Relaxed structures: Au(001) on MoN-ended MoN(11−20) (δ-MoN structure)

The metal film is strained to fit the substrate, and the learned potential PET-MAD placed it. DFT then relaxed the substrate's upper half and the film's two nearest planes, with the rest of the film rigid.

The substrate's slab alone (48 Mo and 48 N atoms), relaxed in r2SCAN+rVV10:
96
Lattice="0 5.6299 0 -19.8265 0 0 0 0 27.8847" pbc="T T F"
N -17.503 1.477 5.5
N -7.59 1.477 5.5
N -12.237 4.293 5.5
N -2.324 4.293 5.5
Mo -17.33 0.028 6.699
Mo -12.353 0.037 6.731
Mo -7.416 0.028 6.699
Mo -2.439 0.037 6.731
N -13.862 1.352 6.703
N -3.948 1.352 6.703
Mo -12.409 2.845 6.699
Mo -2.496 2.845 6.699
Mo -17.388 2.851 6.731
Mo -7.475 2.851 6.731
N -15.878 4.165 6.704
N -5.965 4.165 6.704
N -10.904 1.43 6.777
N -0.991 1.43 6.777
N -18.835 4.245 6.776
N -8.922 4.245 6.776
Mo -19.787 0.001 8.04
Mo -9.874 0.001 8.04
Mo -14.703 2.734 7.994
Mo -4.79 2.734 7.994
Mo -9.953 2.817 8.04
Mo -0.04 2.817 8.04
Mo -15.037 5.549 7.994
Mo -5.123 5.549 7.994
N -16.553 1.51 8.051
N -6.64 1.51 8.051
N -13.186 4.325 8.051
N -3.273 4.325 8.051
Mo -12.46 2.806 9.38
Mo -2.546 2.806 9.38
Mo -17.28 5.621 9.38
Mo -7.367 5.621 9.38
N -19.001 1.361 9.497
N -14.044 1.361 9.498
N -9.088 1.361 9.497
N -4.131 1.361 9.498
N -15.696 4.176 9.498
N -10.739 4.176 9.497
N -5.782 4.176 9.498
N -0.826 4.176 9.497
Mo -17.416 2.806 9.615
Mo -7.503 2.806 9.615
Mo -12.324 5.621 9.615
Mo -2.41 5.621 9.615
Mo -14.903 0.021 10.922
Mo -10.005 0.043 10.878
Mo -4.99 0.021 10.922
Mo -0.092 0.043 10.878
N -16.529 1.375 10.907
N -6.616 1.375 10.907
N -11.575 1.542 10.905
N -1.662 1.542 10.905
Mo -14.837 2.836 10.922
Mo -4.924 2.836 10.922
Mo -19.734 2.857 10.878
Mo -9.821 2.857 10.878
N -13.211 4.19 10.907
N -3.297 4.19 10.907
N -18.164 4.356 10.905
N -8.251 4.356 10.905
Mo -12.354 0.016 12.327
Mo -2.44 0.016 12.327
N -18.977 1.332 12.337
N -9.064 1.332 12.337
N -13.99 1.37 12.326
N -4.076 1.37 12.326
Mo -17.386 2.832 12.328
Mo -7.473 2.832 12.328
N -10.762 4.147 12.337
N -0.849 4.147 12.337
N -15.75 4.185 12.326
N -5.837 4.185 12.326
Mo -17.313 0.002 12.539
Mo -7.399 0.002 12.539
Mo -12.427 2.817 12.539
Mo -2.514 2.817 12.539
Mo -15.002 0.071 13.541
Mo -10.074 0.098 13.528
Mo -5.089 0.071 13.541
Mo -0.161 0.098 13.528
Mo -19.665 2.912 13.529
Mo -14.738 2.886 13.541
Mo -9.752 2.912 13.529
Mo -4.824 2.886 13.541
N -16.406 1.493 13.673
N -11.453 1.488 13.708
N -6.493 1.493 13.673
N -1.54 1.488 13.708
N -18.287 4.304 13.708
N -13.333 4.308 13.673
N -8.373 4.304 13.708
N -3.42 4.308 13.673

The strained film alone (56 Au atoms), relaxed in r2SCAN+rVV10:
56
Lattice="0 5.6299 0 -19.8265 0 0 0 0 27.8847" pbc="T T F"
Au -18.468 0.365 15.658
Au -15.636 0.365 15.658
Au -12.804 0.366 15.658
Au -9.971 0.366 15.658
Au -7.139 0.365 15.658
Au -4.307 0.365 15.658
Au -1.474 0.365 15.658
Au -18.468 3.18 15.658
Au -15.636 3.18 15.658
Au -12.804 3.18 15.658
Au -9.971 3.18 15.658
Au -7.139 3.18 15.658
Au -4.307 3.18 15.658
Au -1.474 3.18 15.658
Au -17.052 1.774 17.79
Au -14.219 1.774 17.79
Au -11.387 1.774 17.79
Au -8.555 1.774 17.79
Au -5.722 1.774 17.79
Au -2.89 1.774 17.79
Au -0.058 1.774 17.79
Au -17.052 4.589 17.79
Au -14.219 4.589 17.79
Au -11.387 4.589 17.79
Au -8.554 4.589 17.79
Au -5.722 4.589 17.79
Au -2.89 4.589 17.79
Au -0.057 4.589 17.79
Au -18.465 0.371 19.933
Au -15.632 0.371 19.933
Au -12.8 0.371 19.933
Au -9.967 0.371 19.933
Au -7.135 0.371 19.933
Au -4.303 0.371 19.933
Au -1.47 0.371 19.933
Au -18.465 3.186 19.933
Au -15.632 3.186 19.933
Au -12.8 3.186 19.933
Au -9.967 3.186 19.933
Au -7.135 3.186 19.933
Au -4.303 3.186 19.933
Au -1.47 3.186 19.933
Au -17.049 1.778 21.983
Au -14.216 1.778 21.983
Au -11.384 1.778 21.983
Au -8.551 1.778 21.983
Au -5.719 1.778 21.983
Au -2.887 1.778 21.983
Au -0.054 1.778 21.983
Au -17.049 4.593 21.983
Au -14.216 4.593 21.983
Au -11.384 4.593 21.983
Au -8.551 4.593 21.983
Au -5.719 4.593 21.983
Au -2.887 4.593 21.983
Au -0.054 4.593 21.983
